Relaxed structures from a DFT study of gaseous Ga(EtCp); name: (ethylcyclopentadienyl)gallium

They can include metastable forms and fragments. An ion may have rearranged or come apart. Learned potentials proposed many of the starting structures.

The neutral form of Ga(EtCp) (7 C, 1 Ga and 9 H atoms, singlet), relaxed in ωB97X-D3(BJ):
17
pbc="F F F"
Ga 2.23 -1.344 0.039
C 1.164 0.794 0.174
C 0.13 -0.182 0.129
C -0.913 -0.428 1.189
C -2.152 0.456 1.001
C 0.212 -0.823 -1.138
C 1.286 -0.245 -1.869
C 1.875 0.757 -1.057
H 1.369 1.459 1.014
H -1.21 -1.489 1.171
H -0.474 -0.244 2.183
H -2.622 0.27 0.023
H -1.881 1.523 1.042
H -2.902 0.263 1.785
H -0.444 -1.623 -1.486
H 1.605 -0.528 -2.873
H 2.728 1.382 -1.325

The cation of Ga(EtCp) (7 C, 1 Ga and 9 H atoms, charge +1, doublet), relaxed in ωB97X-D3(BJ):
17
pbc="F F F"
Ga 1.281 -2.266 -0.134
C 0.55 0.143 -1.086
C -0.306 -0.067 0.054
C -0.339 0.711 1.319
C 0.806 1.699 1.522
C -1.195 -1.193 -0.265
C -0.942 -1.582 -1.563
C 0.146 -0.736 -2.089
H 1.31 0.919 -1.174
H -1.315 1.236 1.337
H -0.413 -0.004 2.161
H 0.813 2.474 0.74
H 1.784 1.193 1.516
H 0.701 2.208 2.491
H -1.965 -1.588 0.4
H -1.464 -2.357 -2.126
H 0.548 -0.79 -3.104
